Relaxed structures: P63/mmc BN(0001) on P63mc CdSe(0001)A

12 cells of BN(0001) on 4 of CdSe(0001)A, with [01-10] along [11-20]; the film is strained by −0.1% and −0.1% in the plane and +0.4% along its normal. The learned potential PET-MAD placed the film on the substrate, for up to three pairs of terminations. DFT then relaxed up to 6 Å on each side of the interface, with the rest of the substrate held and the rest of the film rigid, and the same atoms of each slab alone.

The interface (72 B, 28 Cd, 72 N and 28 Se atoms), relaxed in r2SCAN+rVV10:
200
Lattice="8.6569 0 0 -4.3285 7.4971 0 0 0 57.6" pbc="T T F"
Se 2.164 1.189 7.021
Se -0.056 5.033 7.024
Se 4.388 5.036 7.026
Cd 0.44 2.755 8.106
Cd 3.894 2.754 8.1
Cd 2.164 5.75 8.099
Cd -2.161 6.254 8.11
Se -0.002 2.505 10.698
Se 4.327 2.504 10.696
Se 2.164 6.253 10.694
Se -2.165 6.254 10.768
Cd 2.163 1.253 11.588
Cd 6.491 1.254 11.582
Cd -0.002 5.006 11.588
Cd 4.331 5.004 11.588
Se 2.164 1.25 14.237
Se 6.493 1.25 14.237
Se 0 4.998 14.237
Se 4.329 4.998 14.237
Cd 0 2.499 15.109
Cd 4.329 2.499 15.109
Cd -2.164 6.248 15.109
Cd 2.164 6.248 15.109
Se 0 2.499 17.762
Se 4.329 2.499 17.762
Se -2.164 6.248 17.762
Se 2.164 6.248 17.762
Cd 2.164 1.25 18.633
Cd 6.493 1.25 18.633
Cd 0 4.998 18.633
Cd 4.329 4.998 18.633
Se 2.164 1.25 21.286
Se 6.493 1.25 21.286
Se 0 4.998 21.286
Se 4.329 4.998 21.286
Cd 0 2.499 22.158
Cd 4.329 2.499 22.158
Cd -2.164 6.248 22.158
Cd 2.164 6.248 22.158
Se 0 2.499 24.81
Se 4.329 2.499 24.81
Se -2.164 6.248 24.81
Se 2.164 6.248 24.81
Cd 2.163 1.277 25.586
Cd 0.02 4.987 25.577
Cd 4.304 4.986 25.591
Cd 6.488 1.251 25.989
Se 2.159 1.261 28.199
Se 0.023 4.988 28.188
Se 4.314 4.988 28.206
Cd -2.158 6.241 28.34
Se 6.484 1.247 28.83
Cd 0.197 2.615 29.419
Cd 4.112 2.615 29.438
Cd 2.166 6.006 29.441
Se 2.147 3.739 30.932
N 0.963 0.077 33.931
B 2.406 0.077 33.94
N 5.292 0.076 33.916
B 6.735 0.076 33.926
B 4.569 1.327 33.938
N 7.456 1.327 33.912
N 5.292 2.576 33.93
B 6.735 2.577 33.925
N -1.198 3.825 33.934
B -1.921 5.074 33.934
N 5.293 5.075 33.944
N -1.2 6.324 33.923
N 3.128 6.324 33.95
B 4.57 6.324 33.944
B 0.244 1.328 33.957
N 3.128 1.326 33.962
N 0.964 2.574 34.022
B 2.408 2.578 34.023
B 0.246 3.824 33.99
B 4.568 3.826 33.99
N 0.965 5.075 34.008
B 2.408 5.071 34.014
B 0.244 6.321 33.95
N 3.132 3.825 34.083
B 0.946 0.087 37.267
N 2.389 0.09 37.266
B 5.274 0.088 37.267
N 6.717 0.086 37.265
N 0.225 1.337 37.268
B 3.111 1.339 37.27
N 4.553 1.338 37.267
B 7.439 1.336 37.266
B 0.946 2.587 37.271
N 2.389 2.588 37.276
B 5.276 2.587 37.268
N 6.719 2.586 37.265
B -1.217 3.836 37.267
N 0.225 3.837 37.271
B 3.112 3.837 37.273
N 4.555 3.836 37.272
N -1.937 5.086 37.265
B 0.947 5.086 37.271
N 2.389 5.085 37.275
B 5.277 5.086 37.268
B -1.218 6.337 37.266
N 0.225 6.336 37.267
B 3.111 6.334 37.27
N 4.554 6.334 37.267
N 0.94 0.08 40.494
B 2.383 0.08 40.494
N 5.268 0.08 40.494
B 6.711 0.08 40.494
B 0.218 1.33 40.494
N 3.104 1.33 40.494
B 4.547 1.33 40.494
N 7.433 1.33 40.494
N 0.94 2.579 40.494
B 2.383 2.579 40.494
N 5.268 2.579 40.494
B 6.711 2.579 40.494
N -1.224 3.829 40.494
B 0.219 3.829 40.494
N 3.104 3.829 40.494
B 4.547 3.829 40.494
B -1.946 5.078 40.494
N 0.94 5.078 40.494
B 2.383 5.078 40.494
N 5.268 5.078 40.494
N -1.224 6.328 40.494
B 0.219 6.328 40.494
N 3.104 6.328 40.494
B 4.547 6.328 40.494
B 0.94 0.08 43.741
N 2.383 0.08 43.741
B 5.268 0.08 43.741
N 6.711 0.08 43.741
N 0.218 1.33 43.741
B 3.104 1.33 43.741
N 4.547 1.33 43.741
B 7.433 1.33 43.741
B 0.94 2.579 43.741
N 2.383 2.579 43.741
B 5.268 2.579 43.741
N 6.711 2.579 43.741
B -1.224 3.829 43.741
N 0.219 3.829 43.741
B 3.104 3.829 43.741
N 4.547 3.829 43.741
N -1.946 5.078 43.741
B 0.94 5.078 43.741
N 2.383 5.078 43.741
B 5.268 5.078 43.741
B -1.224 6.328 43.741
N 0.219 6.328 43.741
B 3.104 6.328 43.741
N 4.547 6.328 43.741
N 0.939 0.064 47.112
B 2.382 0.064 47.112
N 5.267 0.064 47.112
B 6.71 0.064 47.112
B 0.217 1.313 47.112
N 3.103 1.313 47.112
B 4.546 1.313 47.112
N 7.431 1.313 47.112
N 0.939 2.563 47.112
B 2.382 2.563 47.112
N 5.267 2.563 47.112
B 6.71 2.563 47.112
N -1.225 3.812 47.112
B 0.217 3.812 47.112
N 3.103 3.812 47.112
B 4.546 3.812 47.112
B -1.947 5.062 47.112
N 0.939 5.062 47.112
B 2.382 5.062 47.112
N 5.267 5.062 47.112
N -1.225 6.311 47.112
B 0.217 6.311 47.112
N 3.103 6.311 47.112
B 4.546 6.311 47.112
B 0.949 0.077 50.434
N 2.392 0.077 50.434
B 5.277 0.077 50.434
N 6.72 0.077 50.434
N 0.227 1.327 50.434
B 3.113 1.327 50.434
N 4.556 1.327 50.434
B 7.441 1.327 50.434
B 0.949 2.576 50.434
N 2.392 2.576 50.434
B 5.277 2.576 50.434
N 6.72 2.576 50.434
B -1.215 3.826 50.434
N 0.227 3.826 50.434
B 3.113 3.826 50.434
N 4.556 3.826 50.434
N -1.937 5.075 50.434
B 0.949 5.075 50.434
N 2.392 5.075 50.434
B 5.277 5.075 50.434
B -1.215 6.325 50.434
N 0.227 6.325 50.434
B 3.113 6.325 50.434
N 4.556 6.325 50.434

The strained slab of P63/mmc BN(0001) alone (72 B and 72 N atoms), relaxed in r2SCAN+rVV10:
144
Lattice="8.6569 0 0 -4.3285 7.4971 0 0 0 30.24" pbc="T T F"
N 0.958 0.083 6.803
B 2.401 0.082 6.802
N 5.285 0.082 6.803
B 6.729 0.082 6.802
B 0.236 1.332 6.802
N 3.121 1.332 6.803
B 4.565 1.332 6.802
N 7.45 1.332 6.803
N 0.957 2.582 6.803
B 2.4 2.582 6.802
N 5.286 2.581 6.803
B 6.729 2.582 6.802
N -1.207 3.831 6.803
B 0.236 3.831 6.802
N 3.121 3.831 6.803
B 4.565 3.831 6.803
B -1.928 5.08 6.802
N 0.958 5.08 6.803
B 2.401 5.081 6.802
N 5.285 5.081 6.803
N -1.207 6.33 6.803
B 0.236 6.33 6.803
N 3.121 6.33 6.803
B 4.564 6.33 6.803
B 0.945 0.088 10.136
N 2.387 0.087 10.135
B 5.273 0.088 10.136
N 6.715 0.088 10.135
N 0.223 1.337 10.135
B 3.109 1.337 10.135
N 4.552 1.337 10.135
B 7.437 1.337 10.136
B 0.944 2.586 10.136
N 2.387 2.587 10.135
B 5.273 2.587 10.136
N 6.716 2.587 10.135
B -1.22 3.837 10.135
N 0.223 3.836 10.135
B 3.109 3.836 10.136
N 4.551 3.836 10.135
N -1.941 5.085 10.135
B 0.945 5.086 10.136
N 2.388 5.085 10.135
B 5.273 5.086 10.136
B -1.219 6.335 10.136
N 0.224 6.335 10.135
B 3.109 6.335 10.136
N 4.552 6.336 10.135
N 0.944 0.092 13.498
B 2.387 0.092 13.498
N 5.272 0.092 13.498
B 6.715 0.092 13.498
B 0.223 1.342 13.498
N 3.108 1.342 13.498
B 4.551 1.342 13.498
N 7.437 1.342 13.498
N 0.944 2.591 13.498
B 2.387 2.591 13.498
N 5.272 2.591 13.498
B 6.715 2.591 13.498
N -1.22 3.841 13.498
B 0.223 3.841 13.498
N 3.108 3.841 13.498
B 4.551 3.841 13.498
B -1.942 5.09 13.498
N 0.944 5.09 13.498
B 2.387 5.09 13.498
N 5.272 5.09 13.498
N -1.22 6.34 13.498
B 0.223 6.34 13.498
N 3.108 6.34 13.498
B 4.551 6.34 13.498
B 0.944 0.092 16.745
N 2.387 0.092 16.745
B 5.272 0.092 16.745
N 6.715 0.092 16.745
N 0.223 1.342 16.745
B 3.108 1.342 16.745
N 4.551 1.342 16.745
B 7.437 1.342 16.745
B 0.944 2.591 16.745
N 2.387 2.591 16.745
B 5.272 2.591 16.745
N 6.715 2.591 16.745
B -1.22 3.841 16.745
N 0.223 3.841 16.745
B 3.108 3.841 16.745
N 4.551 3.841 16.745
N -1.942 5.09 16.745
B 0.944 5.09 16.745
N 2.387 5.09 16.745
B 5.272 5.09 16.745
B -1.22 6.34 16.745
N 0.223 6.34 16.745
B 3.108 6.34 16.745
N 4.551 6.34 16.745
N 0.943 0.076 20.115
B 2.386 0.076 20.115
N 5.271 0.076 20.115
B 6.714 0.076 20.115
B 0.222 1.325 20.115
N 3.107 1.325 20.115
B 4.55 1.325 20.115
N 7.436 1.325 20.115
N 0.943 2.575 20.115
B 2.386 2.575 20.115
N 5.271 2.575 20.115
B 6.714 2.575 20.115
N -1.221 3.825 20.115
B 0.222 3.824 20.115
N 3.107 3.825 20.115
B 4.55 3.824 20.115
B -1.943 5.074 20.115
N 0.943 5.074 20.115
B 2.386 5.074 20.115
N 5.271 5.074 20.115
N -1.221 6.324 20.115
B 0.222 6.323 20.115
N 3.107 6.324 20.115
B 4.55 6.323 20.115
B 0.953 0.089 23.438
N 2.396 0.089 23.438
B 5.281 0.089 23.438
N 6.724 0.089 23.438
N 0.231 1.339 23.438
B 3.117 1.339 23.438
N 4.56 1.339 23.438
B 7.446 1.339 23.438
B 0.953 2.588 23.438
N 2.396 2.588 23.438
B 5.281 2.588 23.438
N 6.724 2.588 23.438
B -1.211 3.838 23.438
N 0.232 3.838 23.438
B 3.117 3.838 23.438
N 4.56 3.838 23.438
N -1.933 5.087 23.438
B 0.953 5.087 23.438
N 2.396 5.087 23.438
B 5.281 5.087 23.438
B -1.211 6.337 23.438
N 0.231 6.337 23.438
B 3.117 6.337 23.438
N 4.56 6.337 23.438
